Relaxed surfaces of Ba2ZnS3 (Pnma)

Miller indices refer to the conventional cell with roughly a = 8.8 Å, b = 4.2 Å, c = 17.1 Å. A slab's termination, or an adsorbate's site, needn't be the most stable one. Unless it was free, the lattice is the bulk crystal's, which may come from another functional.

A (210) slab (32 Ba, 48 S and 16 Zn atoms), relaxed in r2SCAN+rVV10:
96
Lattice="12.2101 0 0 0 16.9852 0 0 0 27.8724" pbc="T T F"
S 3.039 12.239 7.999
S 9.144 13.238 7.999
Ba 12.133 12.182 8.18
Ba 6.028 13.296 8.18
Zn 8.783 11.029 8.347
Zn 2.678 14.449 8.347
S 6.675 10.285 8.749
S 0.57 15.192 8.749
Ba 3.845 9.151 8.775
Ba 9.95 16.326 8.775
S 10.46 9.792 9.109
S 4.355 15.686 9.109
S 7.603 1.17 9.232
S 1.498 7.322 9.232
Ba 2.24 0.714 10.15
S 11.395 1.742 10.083
Zn 9.233 2.476 10.078
Zn 3.128 6.017 10.078
S 5.29 6.751 10.083
Ba 8.345 7.778 10.15
S 2.731 3.805 10.327
S 8.837 4.688 10.327
Ba 5.885 3.585 10.468
Ba 11.99 4.908 10.468
Zn 6.065 10.817 11.071
Zn 12.17 14.661 11.071
S 0.223 12.341 11.235
S 6.328 13.137 11.235
Ba 9.317 12.158 11.334
Ba 3.212 13.32 11.334
Ba 0.73 9.152 11.632
Ba 6.835 16.326 11.632
S 3.812 10.248 11.701
S 9.917 15.23 11.701
S 4.508 1.197 12.385
S 10.613 7.295 12.385
S 7.55 9.718 12.441
S 1.444 15.76 12.441
Ba 11.305 0.792 13.147
Ba 5.2 7.701 13.147
S 8.21 1.736 13.259
S 2.104 6.756 13.259
Ba 2.735 3.655 13.521
S 11.813 3.923 13.475
S 5.707 4.57 13.475
Ba 8.84 4.837 13.521
Zn 6.022 2.254 13.812
Zn 12.127 6.239 13.812
Zn 3.032 10.746 14.06
Zn 9.137 14.732 14.06
Ba 6.319 12.148 14.352
S 9.451 12.415 14.397
S 3.346 13.062 14.397
Ba 0.214 13.33 14.352
S 0.844 10.229 14.613
S 6.949 15.249 14.613
Ba 9.958 9.284 14.725
Ba 3.853 16.193 14.725
S 1.504 1.225 15.431
S 7.609 7.267 15.431
S 4.545 9.69 15.487
S 10.65 15.788 15.487
Ba 8.324 0.659 16.24
S 5.242 1.755 16.171
S 11.347 6.737 16.171
Ba 2.218 7.833 16.24
Ba 11.947 3.665 16.538
Ba 5.842 4.827 16.538
S 8.831 3.848 16.637
S 2.726 4.644 16.637
Zn 2.989 2.324 16.802
Zn 9.094 6.169 16.802
Ba 3.168 12.077 17.405
Ba 9.274 13.4 17.405
S 6.322 12.297 17.545
S 0.217 13.181 17.545
Ba 6.814 9.207 17.723
Ba 0.709 16.271 17.723
S 9.869 10.234 17.789
Zn 12.03 10.968 17.795
Zn 5.925 14.509 17.795
S 3.764 15.244 17.789
S 1.45 9.663 18.641
S 7.555 15.815 18.641
S 10.804 1.299 18.763
S 4.699 7.193 18.763
Ba 5.209 0.659 19.097
S 2.379 1.793 19.123
S 8.484 6.7 19.123
Ba 11.314 7.834 19.097
Zn 0.271 2.536 19.525
Zn 6.376 5.957 19.525
Ba 9.131 3.689 19.692
Ba 3.026 4.803 19.692
S 6.015 3.747 19.873
S 12.12 4.746 19.873

A (001) slab (8 Ba, 12 S and 4 Zn atoms), relaxed in r2SCAN+rVV10 with the first 9 atoms held:
24
Lattice="4.2427 0 0 0 8.7798 0 0 0 31.4656" pbc="T T F"
Ba 3.182 6.602 13.544
S 3.182 1.129 13.997
S 1.061 4.312 14.517
Zn 3.182 3.198 15.073
Ba 1.061 0.709 16.393
S 3.182 7.188 16.674
S 3.182 2.798 17.387
Ba 1.061 5.099 17.669
Zn 3.182 7.588 18.988
Ba 3.182 3.673 8.122
S 1.061 5.931 8.169
S 1.061 1.6 8.82
Ba 3.182 8.087 9.165
Zn 1.061 5.585 10.474
S 3.182 4.469 11.099
S 1.061 7.647 11.547
Ba 1.061 2.154 12.005
S 1.061 8.657 19.589
S 3.182 5.494 20.041
Ba 3.182 2.248 20.514
Ba 1.061 6.362 22.049
S 1.061 3.188 22.498
S 3.182 8.678 23.038
Zn 1.061 1.049 23.091

A (113) slab (32 Ba, 48 S and 16 Zn atoms), relaxed in r2SCAN+rVV10:
96
Lattice="9.7512 0 0 -4.2131 20.4898 0 0 0 28.669" pbc="T T F"
S 0.994 4.696 7.782
Ba -0.395 12.77 7.913
S -0.909 9.846 8.379
S 2.886 10.524 8.43
S 6.498 12.768 8.648
S 3.831 19.749 8.772
Ba 9.248 2.25 9.001
Ba -0.649 7.029 9.14
S -0.887 15.83 9.186
Ba 2.046 17.3 9.189
Zn 6.177 0.343 9.333
Zn -2.958 14.838 9.374
Zn 1.007 10.201 9.625
Zn 1.982 4.827 9.709
S 0.029 19.714 9.801
S 4.901 16.031 9.89
Ba -2.827 18.353 9.879
Ba 4.09 8.333 10.029
Ba 3.811 12.887 10.185
S 6.499 2.354 10.282
S 3.897 5.22 10.736
S 0.631 12.317 10.756
Ba -2.215 10.945 11.021
S 0.138 4.376 11.246
Ba 3.581 2.037 11.271
S 0.77 0.677 11.399
S 7.012 7.676 11.356
S 1.092 8.359 11.363
S 4.563 10.541 12.088
Zn 0.12 18.808 12.081
Ba -0.038 14.958 12.25
S 1.994 17.425 12.177
Ba 3.372 20.362 12.227
Ba 6.961 4.761 12.286
Zn -0.885 8.081 12.75
S 6.814 13.537 12.712
Zn 0.347 2.608 12.766
S -1.837 17.623 12.812
Ba 4.996 16.129 13.08
Ba 2.17 5.977 13.202
Ba 1.722 10.878 13.348
S 3.065 13.739 13.319
S 4.716 0.155 13.48
Zn 4.961 12.399 13.516
S -1.262 10.073 13.926
S 2.276 2.973 14.044
S 8.227 2.25 14.218
Ba 5.704 8.702 14.269
Ba -2.533 20.334 14.4
S -0.843 6.297 14.451
S 5.108 5.574 14.625
S 4.433 18.963 14.743
S 2.668 8.392 15.188
Zn -1.79 16.637 15.153
Ba 1.449 18.158 15.321
S 0.106 15.297 15.35
Ba 5.214 2.57 15.467
Ba -1.825 12.907 15.589
Zn 8.269 0.465 15.919
Zn 7.037 5.939 15.903
S 5.008 11.414 15.856
S 6.108 15.499 15.957
Ba 0.423 3.786 16.383
Ba -0.201 8.675 16.442
Ba 3.209 14.078 16.419
S 1.177 11.611 16.492
Zn 3.051 10.228 16.588
S -1.392 18.495 16.581
S 6.292 0.188 17.306
S 0.372 0.871 17.313
S 6.614 7.869 17.27
S 7.246 4.171 17.423
Ba 3.803 6.509 17.398
Ba 5.386 18.092 17.648
S 3.488 3.326 17.933
S 2.54 16.719 17.913
S 0.885 6.192 18.387
Ba -0.64 16.15 18.484
Ba 3.294 0.214 18.64
Ba 5.998 10.684 18.79
S -1.73 13.005 18.779
S 3.142 9.322 18.868
Zn 5.402 3.719 18.96
Zn 2.164 18.836 19.044
Zn 1.207 8.203 19.336
Zn 6.129 14.199 19.295
Ba 8.033 1.518 19.529
Ba 1.125 11.736 19.48
S 4.058 13.206 19.483
Ba 7.887 6.297 19.668
S -0.66 9.287 19.897
S -3.327 16.268 20.021
S 0.285 18.512 20.239
S 4.08 19.191 20.29
Ba 3.566 16.267 20.756
S 6.39 3.851 20.887

A (101) slab (16 Ba, 24 S and 8 Zn atoms), relaxed in r2SCAN+rVV10:
48
Lattice="4.2427 0 0 0 19.1202 0 0 0 33.4526" pbc="T T F"
Ba 1.061 8.775 8.264
S 3.182 10.691 9.184
S 3.182 6.96 9.443
S 3.182 14.646 10.511
Zn 3.182 8.942 10.795
Ba 1.061 16.832 10.924
Ba 1.061 12.279 11.015
Ba 1.061 5.733 11.445
S 1.061 9.045 11.927
S 1.061 2.886 12.101
S 3.182 18.711 12.148
Zn 1.061 0.714 12.768
Zn 3.182 14.524 12.835
S 3.182 12.258 13.397
S 1.061 15.506 13.652
S 3.182 6.135 13.767
Ba 3.182 2.903 14.36
Ba 3.182 9.264 14.481
Zn 1.061 6.084 15.022
S 1.061 0.606 15.149
Ba 3.182 17.515 15.215
Ba 1.061 13.074 15.65
S 1.061 8.008 16.328
S 1.061 4.226 16.385
S 3.182 11.112 17.124
S 3.182 14.894 17.068
Ba 3.182 6.046 17.803
Ba 1.061 1.605 18.237
S 3.182 18.514 18.304
Zn 3.182 13.037 18.431
Ba 1.061 9.856 18.971
Ba 1.061 16.217 19.093
S 1.061 12.985 19.686
S 3.182 3.614 19.8
S 1.061 6.862 20.055
Zn 1.061 4.596 20.617
Zn 3.182 18.406 20.685
S 1.061 0.409 21.305
S 3.182 16.234 21.351
S 3.182 10.075 21.525
Ba 3.182 13.387 22.007
Ba 3.182 6.841 22.437
Ba 3.182 2.288 22.528
Zn 1.061 10.179 22.657
S 1.061 4.474 22.942
S 1.061 12.16 24.01
S 1.061 8.429 24.268
Ba 3.182 10.345 25.189

A (212) slab (32 Ba, 48 S and 16 Zn atoms), relaxed in r2SCAN+rVV10:
96
Lattice="12.2101 0 0 5.897 18.0478 0 0 0 29.2937" pbc="T T F"
S 13.5 5.286 8
Ba 0.942 2.765 9.418
S 3.752 1.442 9.451
Ba 11.458 7.195 9.555
S 8.416 7.489 9.681
Zn 2.24 5.943 9.846
S 7.319 11.192 9.898
Ba 9.702 12.992 10.026
S 14.7 8.139 10.147
Zn 8.91 9.609 10.249
Ba 5.629 8.611 10.273
S 12.542 14.015 10.333
Zn 14.649 14.851 10.272
S 11.105 10.257 10.431
Ba 5.833 15.95 10.587
S 8.891 15.963 10.643
S 15.008 17.045 10.632
S 10.576 4.125 10.654
S 16.312 13.425 10.663
Ba 11.788 17.092 10.68
Ba 14.179 11.178 10.84
Zn 2.84 0.25 11.167
Ba 5.007 3.435 11.411
S 2.074 4.492 11.755
S 0.619 0.586 12.083
Ba 9.898 1.619 12.246
Zn 11.918 4.744 12.386
Ba 8.621 6.143 12.464
S 5.478 6.399 12.578
Zn 11.957 13.738 12.683
S 11.637 7.013 12.809
S 4.31 10.017 12.817
Ba 6.625 12.044 12.782
S 4.359 0.81 12.918
Ba 2.562 7.352 13.156
S 9.715 12.979 13.206
S 7.488 3.185 13.43
S 7.98 9.164 13.355
Ba 15.181 14.91 13.476
Ba 11.079 10.068 13.604
S 13.434 12.216 13.624
S 6.062 15.15 13.556
S 12.207 15.854 13.613
Zn 5.808 8.469 13.754
Ba 9.061 16.038 13.804
Zn 5.795 17.39 14.111
Ba 2.114 2.484 14.299
S 11.233 3.44 14.444
S 15.72 17.702 14.85
Ba 6.731 0.61 14.995
Zn 8.947 3.752 15.182
Ba 5.681 5.104 15.49
Zn 8.934 12.673 15.539
S 2.535 5.288 15.681
S 8.681 5.992 15.738
S 13.518 8.926 15.67
Ba 3.664 11.074 15.69
Ba 11.771 6.232 15.817
S 6.763 11.978 15.939
S 7.254 17.957 15.864
S 5.027 8.163 16.088
Ba 12.18 13.79 16.138
S 4.487 2.284 16.375
Ba 8.118 9.098 16.512
S 10.432 11.125 16.477
S 15.316 14.129 16.484
Zn 2.786 7.404 16.611
S 9.264 14.743 16.716
Ba 6.122 14.999 16.829
Zn 15.035 16.398 16.908
Ba 11.158 1.475 17.048
S 8.226 2.508 17.211
S 12.669 16.65 17.539
Ba 9.735 17.707 17.883
Zn 6.006 2.844 18.127
Ba 12.774 9.964 18.454
Ba 2.954 4.05 18.614
S 10.641 7.717 18.631
S 16.377 17.017 18.64
S 11.945 4.097 18.661
S 5.852 5.179 18.65
Ba 8.91 5.192 18.707
S 3.638 10.885 18.862
Zn 12.303 6.291 19.022
S 14.411 7.127 18.961
Zn 5.833 11.533 19.045
Ba 9.114 12.531 19.021
S 12.253 13.003 19.147
Ba 5.04 8.15 19.267
S 7.424 9.95 19.396
Zn 12.502 15.199 19.448
S 6.327 13.653 19.613
Ba 15.495 13.947 19.739
S 5.094 1.652 19.843
Ba 7.904 0.329 19.876
S 13.452 15.856 21.294

A (311) slab (40 Ba, 60 S and 20 Zn atoms), relaxed in r2SCAN+rVV10 with the first 48 atoms held:
120
Lattice="15.4626 0 0 3.4925 17.1552 0 0 0 27.967" pbc="T T F"
S 10.508 13.712 11.753
S 6.068 7.294 11.888
Ba 6.514 4.083 12.087
Zn 3.689 6.703 12.095
Ba 13.44 12.655 12.123
S 5.471 16.338 12.296
S 12.053 2.147 12.375
S 11.456 10.163 12.637
Zn 9.674 2.657 12.738
S 9.447 4.995 12.736
Ba 9.114 8.162 12.698
Ba 10.841 16.744 12.67
S 16.493 12.837 12.845
Zn 16.266 15.174 12.844
Ba 15.099 1.088 12.911
S 14.484 7.669 12.945
Ba 16.826 9.67 12.884
S 13.887 15.684 13.207
S 5.007 1.493 13.285
Ba 12.5 5.177 13.458
Zn 6.788 11.129 13.487
Ba 3.963 13.749 13.495
S 4.41 10.538 13.694
S 15.432 4.12 13.829
S 7.016 13.374 14.138
S 2.575 6.956 14.273
Ba 3.022 3.744 14.472
Zn 15.659 6.365 14.48
Ba 9.948 12.317 14.509
S 17.441 16 14.682
S 8.56 1.809 14.76
S 7.963 9.825 15.022
Zn 6.182 2.319 15.123
S 5.954 4.657 15.122
Ba 5.622 7.824 15.083
Ba 7.348 16.405 15.056
S 13.001 12.498 15.231
Zn 12.773 14.836 15.229
Ba 11.607 0.75 15.297
S 10.992 7.331 15.33
Ba 13.333 9.331 15.269
S 10.395 15.346 15.592
S 1.514 1.155 15.671
Ba 9.007 4.839 15.844
Zn 3.296 10.79 15.872
Ba 15.933 13.411 15.88
S 16.38 10.2 16.079
S 11.94 3.781 16.214
S 8.017 13.398 7.914
S 6.12 8.54 8.143
Ba 8.507 10.349 8.246
Ba 14.579 0.624 8.256
Zn 7.366 15.494 8.353
S 12.04 2.137 8.519
S 5.269 16.357 8.497
Ba 10.792 14.387 8.713
Ba 4.407 6.158 8.812
S 7.044 4.878 9.03
S 11.351 11.261 8.981
Zn 13.517 11.967 9.035
S 13.957 14.181 9.093
Zn 7.541 7.072 9.233
Ba 10.032 4.431 9.62
S 9.683 7.727 9.58
S 8.886 16.579 9.69
Ba 16.875 13.063 9.781
S 14.994 10.593 9.995
S 15.555 2.559 10.198
Zn 13.229 3.114 10.246
S 12.959 5.406 10.33
Ba 12.652 8.511 10.307
Ba 10.917 0.025 10.401
Zn 4.316 15.413 10.449
Ba 3.194 1.353 10.536
S 2.535 7.992 10.522
S 4.407 13.074 10.455
Ba 4.988 9.938 10.627
S 17.382 15.992 10.78
S 8.529 1.817 10.931
Ba 15.969 5.525 11.079
Zn 10.283 11.468 11.149
Ba 7.4 13.967 11.122
S 3.462 4.465 11.315
S 7.937 10.877 11.334
S 14.511 6.616 16.633
S 3.523 13.028 16.652
Ba 15.047 3.527 16.846
Zn 12.164 6.025 16.818
Ba 6.479 11.969 16.888
S 13.919 15.677 17.036
S 5.065 1.501 17.187
Ba 1.996 7.555 17.34
S 4.45 9.501 17.445
Ba 3.79 16.14 17.431
Zn 2.669 2.08 17.518
S 2.577 4.419 17.512
Ba 8.038 0.314 17.566
S 9.488 12.087 17.637
Ba 9.796 8.983 17.66
Zn 9.219 14.379 17.722
S 6.892 14.934 17.769
S 7.453 6.901 17.972
Ba 5.572 4.431 18.186
S 13.562 0.915 18.277
Ba 12.415 13.063 18.347
S 12.764 9.767 18.387
Zn 14.907 10.421 18.734
S 8.491 3.313 18.874
Zn 8.93 5.527 18.932
S 15.404 12.615 18.937
S 11.096 6.233 18.986
Ba 2.578 11.335 19.155
Ba 11.656 3.107 19.254
S 10.407 15.356 19.448
S 1.716 1.136 19.47
Zn 15.081 1.999 19.614
Ba 13.941 7.145 19.721
Ba 7.868 16.869 19.711
S 16.328 8.953 19.824
S 14.43 4.095 20.053

A (211) slab (32 Ba, 48 S and 16 Zn atoms), relaxed in r2SCAN+rVV10:
96
Lattice="12.2101 0 0 2.9485 17.257 0 0 0 27.3383" pbc="T T F"
S 10.435 2.91 7.752
S 5.97 13.956 8.494
Ba 5.057 2.56 8.577
Zn 12.215 3.905 8.628
Zn 11.726 12.645 8.642
Ba 6.766 10.781 8.689
Ba 2.836 13.834 8.692
S 12.064 14.88 8.686
S 2.203 3.288 8.76
S 4.416 8.926 8.844
Ba 8.981 14.842 8.844
S 9.618 11.829 8.892
S 13.404 11.307 9.193
Zn 5.587 16.069 9.199
Ba 8.885 5.047 9.334
S 5.703 5.317 9.297
S 11.825 6.071 9.425
Zn 6.052 7.541 9.525
Ba 2.705 6.304 9.644
S 8.224 8.224 9.586
Ba 10.018 0.718 9.706
Ba 11.298 9.129 9.83
S 3.511 16.632 9.87
S 7.322 17.196 10.064
S 7.48 2.273 10.693
Zn 8.976 11.951 11.271
Ba 2.018 1.757 11.509
Ba 3.646 10.251 11.539
S 3.129 13.432 11.747
S 6.722 11.306 11.773
Ba 12.229 13.267 11.786
S 9.209 14.22 11.819
S 11.177 2.585 11.896
S 13.555 8.265 11.96
Ba 6.09 14.402 11.961
Zn 2.847 15.757 12.035
Zn 8.958 3.039 12.409
Ba 5.71 4.515 12.389
S 2.577 4.757 12.432
S 10.482 10.664 12.431
S 8.682 5.385 12.483
Ba 11.809 5.628 12.586
S 5.06 7.597 12.649
Ba 8.161 8.534 12.749
Ba 9.748 17.234 12.686
S 12.835 16.194 12.755
Zn 2.877 6.977 13.16
S 4.38 16.589 13.565
S 4.466 1.746 13.773
Zn 5.968 11.358 14.178
S 8.221 2.142 14.584
Ba 12.895 9.802 14.589
Ba 11.308 1.101 14.652
S 3.786 10.738 14.69
Ba 9.247 12.708 14.753
S 10.574 7.671 14.907
S 12.374 12.951 14.855
S 6.268 13.579 14.906
Ba 3.136 13.821 14.949
Zn 12.098 15.296 14.929
Zn 5.999 2.579 15.303
Ba 2.756 3.934 15.377
S 7.501 10.071 15.379
S 9.878 15.751 15.442
S 11.847 4.115 15.519
S 5.716 4.903 15.591
Ba 8.826 5.069 15.553
S 2.124 7.03 15.565
Ba 5.2 8.085 15.799
Ba 6.828 16.579 15.829
Zn 12.08 6.384 16.067
S 13.575 16.063 16.645
S 1.524 1.139 17.275
S 5.334 1.703 17.468
Ba 9.758 9.207 17.508
Ba 8.089 0.361 17.632
Ba 6.141 12.031 17.694
S 12.832 10.112 17.752
Zn 2.793 10.795 17.813
S 9.23 12.265 17.913
S 3.143 13.018 18.041
Ba 12.171 13.288 18.004
Zn 3.258 2.266 18.14
S 7.652 7.028 18.145
S 11.438 6.506 18.447
Ba 12.074 3.494 18.494
S 4.429 9.41 18.495
Ba 6.01 4.501 18.646
Ba 2.08 7.555 18.65
S 6.642 15.048 18.578
S 8.992 3.456 18.653
Zn 9.33 5.691 18.697
Zn 8.84 14.43 18.71
S 2.876 4.38 18.844
Ba 3.789 15.776 18.761
S 10.621 15.426 19.586

A (015) slab (32 Ba, 48 S and 16 Zn atoms), relaxed in r2SCAN+rVV10:
96
Lattice="8.7798 0 0 0 27.1757 0 0 0 26.9641" pbc="T T F"
S 7.251 13.116 7.811
S 5.918 26.704 7.811
Ba 2.695 5.512 8.327
S 1.524 8.299 8.287
Ba 1.695 19.1 8.327
S 2.866 21.887 8.287
S 4.534 3.184 8.865
S 8.636 16.772 8.865
Zn 5.956 1.422 8.953
Ba 0.537 11.274 8.974
Zn 7.214 15.01 8.953
Ba 3.853 24.862 8.974
Zn 3.209 8.669 9.661
Zn 1.181 22.257 9.661
Ba 5.402 12.311 10.047
Ba 7.768 25.899 10.047
S 4.502 6.887 10.332
S 8.668 20.475 10.332
S 7.815 1.783 10.373
S 5.355 15.37 10.373
S 7.203 9.872 10.606
S 5.967 23.46 10.606
Ba 6.633 4.608 10.678
Ba 6.536 18.196 10.678
Ba 2.397 2.06 10.901
S 1.22 4.975 10.947
Ba 1.993 15.648 10.901
S 3.17 18.563 10.947
S 2.954 10.477 10.977
S 1.436 24.065 10.977
S 0.047 13.163 11.548
S 4.343 26.751 11.548
Ba 0.643 8.056 11.636
Ba 3.747 21.644 11.636
Zn 3.263 5.627 11.952
Zn 1.127 19.215 11.952
Zn 7.702 11.308 12.398
Zn 5.467 24.896 12.398
Ba 5.157 8.906 12.725
Ba 8.013 22.493 12.725
S 4.385 3.66 12.81
S 0.005 17.248 12.81
S 7.186 6.521 13.223
S 5.983 20.109 13.223
Ba 6.598 1.292 13.291
S 5.598 11.985 13.259
Ba 6.572 14.88 13.291
S 7.572 25.572 13.259
S 1.208 1.603 13.705
S 2.796 7.067 13.742
Ba 2.208 12.296 13.673
S 3.182 15.191 13.705
S 1.594 20.655 13.742
Ba 2.182 25.884 13.673
Ba 0.767 4.682 14.239
S 8.775 9.927 14.154
Ba 3.623 18.27 14.239
S 4.394 23.515 14.154
Zn 3.312 2.28 14.566
Zn 1.077 15.868 14.566
Zn 7.653 7.961 15.012
Zn 5.517 21.549 15.012
Ba 5.033 5.532 15.328
Ba 8.137 19.119 15.328
S 4.437 0.425 15.416
S 8.733 14.013 15.416
S 7.344 3.11 15.987
S 5.61 8.613 16.018
S 5.826 16.698 15.987
S 7.56 22.201 16.018
Ba 6.787 11.528 16.063
Ba 6.383 25.115 16.063
Ba 2.243 8.98 16.286
Ba 2.146 22.568 16.286
S 2.813 3.716 16.358
S 1.577 17.304 16.358
S 0.112 6.701 16.632
S 3.425 11.805 16.591
S 4.278 20.289 16.632
S 0.965 25.393 16.591
Ba 1.012 1.277 16.917
Ba 3.378 14.865 16.917
Zn 7.599 4.919 17.303
Zn 5.571 18.507 17.303
Ba 4.927 2.313 17.99
Zn 1.566 12.166 18.011
Ba 8.242 15.901 17.99
Zn 2.824 25.754 18.011
S 0.144 10.404 18.1
S 4.246 23.992 18.1
Ba 7.084 8.076 18.638
Ba 6.085 21.664 18.638
S 5.913 5.289 18.677
S 7.256 18.876 18.677
S 2.861 0.472 19.153
S 1.529 14.06 19.153

A (214) slab (40 Ba, 60 S and 20 Zn atoms), relaxed in r2SCAN+rVV10 with the first 72 atoms held:
120
Lattice="12.2101 0 0 -0.4161 20.9144 0 0 0 31.6917" pbc="T T F"
Zn 5.569 9.907 12.173
Ba 7.809 16.509 12.315
Zn 8.549 20.288 12.279
S 6.274 19.398 12.565
Ba 2.305 11.098 12.777
S 10.037 18.575 12.819
S 1.133 8.092 12.855
S 11.387 11.369 12.881
S 3.533 4.346 13.021
Ba 0.019 0.326 13.215
Ba 8.017 7.285 13.202
S 5.282 11.949 13.298
S 3.148 0.512 13.439
Ba 0.413 5.175 13.535
Ba 8.41 12.134 13.521
S 4.896 8.114 13.716
S 9.253 1.091 13.855
S 7.296 4.368 13.881
S 10.187 14.799 13.917
Ba 6.124 1.362 13.96
S 1.739 13.977 14.172
Ba 0.205 16.866 14.421
Zn 11.674 13.087 14.457
Zn 2.86 2.553 14.564
Zn 2.621 8.127 14.651
Ba 4.86 14.729 14.793
Zn 5.6 18.508 14.757
S 3.325 17.618 15.043
S 10.395 6.312 15.333
Ba 11.567 9.318 15.254
S 7.088 16.795 15.297
S 8.438 9.589 15.359
S 0.585 2.566 15.498
Ba 5.068 5.505 15.679
Ba 8.865 19.46 15.693
S 2.333 10.169 15.775
S -0.217 19.646 15.917
Ba 9.674 3.395 16.013
Ba 5.462 10.354 15.999
S 1.947 6.334 16.194
S 5.888 20.225 16.333
S 4.348 2.588 16.359
S 7.238 13.019 16.395
Ba 2.76 20.497 16.437
S 11.001 12.197 16.649
Zn 8.726 11.307 16.935
Ba 9.466 15.086 16.899
Zn 12.122 0.773 17.041
Zn 11.882 6.347 17.128
Zn 2.652 16.728 17.234
Ba 1.912 12.949 17.271
S 0.377 15.838 17.52
Ba 8.618 7.538 17.732
S 7.446 4.532 17.81
S 5.49 7.809 17.836
S 4.14 15.015 17.774
S 9.847 0.786 17.976
Ba 2.12 3.725 18.157
Ba 5.916 17.68 18.17
S 11.595 8.389 18.253
S 9.045 17.866 18.394
Ba 6.726 1.615 18.49
Ba 2.513 8.574 18.477
S 11.209 4.554 18.671
S 1.399 0.808 18.836
S 2.94 18.445 18.81
S 4.29 11.239 18.872
Ba -0.189 18.717 18.915
S 8.052 10.417 19.127
Zn 5.777 9.527 19.413
Ba 6.518 13.306 19.376
Zn 8.757 19.908 19.519
S 7.084 11.483 8.015
Ba 6.616 8.745 8.934
Zn 8.084 11.695 9.946
Ba 11.152 18.462 10.02
S 9.678 0.14 10.119
S 0.897 20.63 10.116
Zn 11.727 1.099 10.172
Ba 5.098 12.989 10.165
S 4.176 9.802 10.344
S 2.114 13.176 10.412
S 6.467 6.083 10.674
Ba 3.002 2.171 10.846
S 8.36 13.765 10.788
S 5.967 2.264 10.946
S 12.074 3.102 11.167
Ba 11.499 13.868 11.169
Ba 8.845 2.962 11.292
Ba 3.545 7.028 11.271
S 7.867 9.843 11.429
S 0.922 16.667 11.394
Zn 2.504 14.909 11.831
S 4.696 15.728 11.808
Zn 5.819 4.31 12.012
Ba 3.368 18.511 11.97
Zn 8.923 4.591 19.68
Ba 10.959 11.304 19.721
S 9.63 14.087 19.883
Zn 11.822 14.906 19.861
S 1.194 13.147 20.298
S 6.459 19.972 20.263
Ba 11.198 1.872 20.421
Ba 5.898 5.938 20.4
S 2.669 5.798 20.525
Ba 2.827 15.947 20.522
S 8.776 6.636 20.745
Ba 11.74 6.729 20.846
S 5.966 16.05 20.904
S 8.276 2.817 21.018
S 0.002 16.639 21.28
S 10.15 20.013 21.347
Zn 3.015 7.801 21.52
Ba 9.228 16.826 21.527
S 5.065 8.761 21.572
S 1.219 9.185 21.576
Ba 3.175 11.353 21.671
Zn 6.242 18.12 21.745
Ba 8.127 0.155 22.758
S 7.242 18.331 23.677

A (011) slab (24 Ba, 36 S and 12 Zn atoms), relaxed in r2SCAN+rVV10:
72
Lattice="8.7798 0 0 0 17.5071 0 0 0 28.4581" pbc="T T F"
Ba 0.655 4.433 8.077
Ba 3.735 13.187 8.077
S 8.526 7.325 8.564
S 4.644 16.079 8.564
S 1.179 1.5 9.062
S 3.21 10.254 9.062
Ba 6.637 0.883 9.312
Ba 6.532 9.636 9.312
S 7.053 3.96 9.817
S 6.117 12.714 9.817
Zn 7.088 6.243 9.927
Zn 6.082 14.997 9.927
Zn 2.938 2.479 10.059
S 2.756 4.722 10.142
Zn 1.452 11.233 10.059
S 1.634 13.476 10.142
Ba 2.125 7.785 10.73
Ba 2.265 16.539 10.73
S 5.395 7.392 10.869
S 7.775 16.145 10.869
S 4.359 1.436 11.512
S 0.031 10.189 11.512
Ba 0.502 3.337 12.096
Ba 3.888 12.091 12.096
Ba 5.104 4.556 12.275
Ba 8.065 13.309 12.275
S 8.636 6.246 12.903
S 4.534 15 12.903
S 1.112 0.436 13.338
S 3.278 9.19 13.338
Ba 6.605 8.633 13.479
Ba 6.565 17.387 13.479
Zn 3.175 1.444 13.727
Zn 1.214 10.198 13.727
S 7.113 2.98 14.235
S 2.723 3.717 14.223
S 6.056 11.734 14.235
S 1.667 12.47 14.223
Zn 7.565 5.253 14.731
Zn 5.604 14.006 14.731
Ba 2.175 6.817 14.979
Ba 2.215 15.571 14.979
S 5.502 6.261 15.12
S 7.667 15.015 15.12
S 4.246 0.451 15.555
S 0.144 9.204 15.555
Ba 0.715 2.141 16.183
Ba 3.675 10.895 16.183
Ba 4.892 3.36 16.362
Ba 8.278 12.113 16.362
S 8.749 5.261 16.946
S 4.421 14.015 16.946
S 3.385 8.059 17.589
S 1.005 16.813 17.589
Ba 6.655 7.665 17.728
Ba 6.515 16.419 17.728
S 7.146 1.975 18.317
S 6.023 10.728 18.317
Zn 7.328 4.218 18.399
Zn 5.842 12.972 18.399
Zn 2.698 0.454 18.531
Zn 1.692 9.207 18.531
S 2.663 2.737 18.641
S 1.727 11.491 18.641
Ba 2.247 5.814 19.146
Ba 2.142 14.568 19.146
S 5.569 5.197 19.396
S 7.6 13.95 19.396
S 0.254 8.125 19.894
S 4.136 16.879 19.894
Ba 5.044 2.264 20.381
Ba 8.125 11.017 20.381
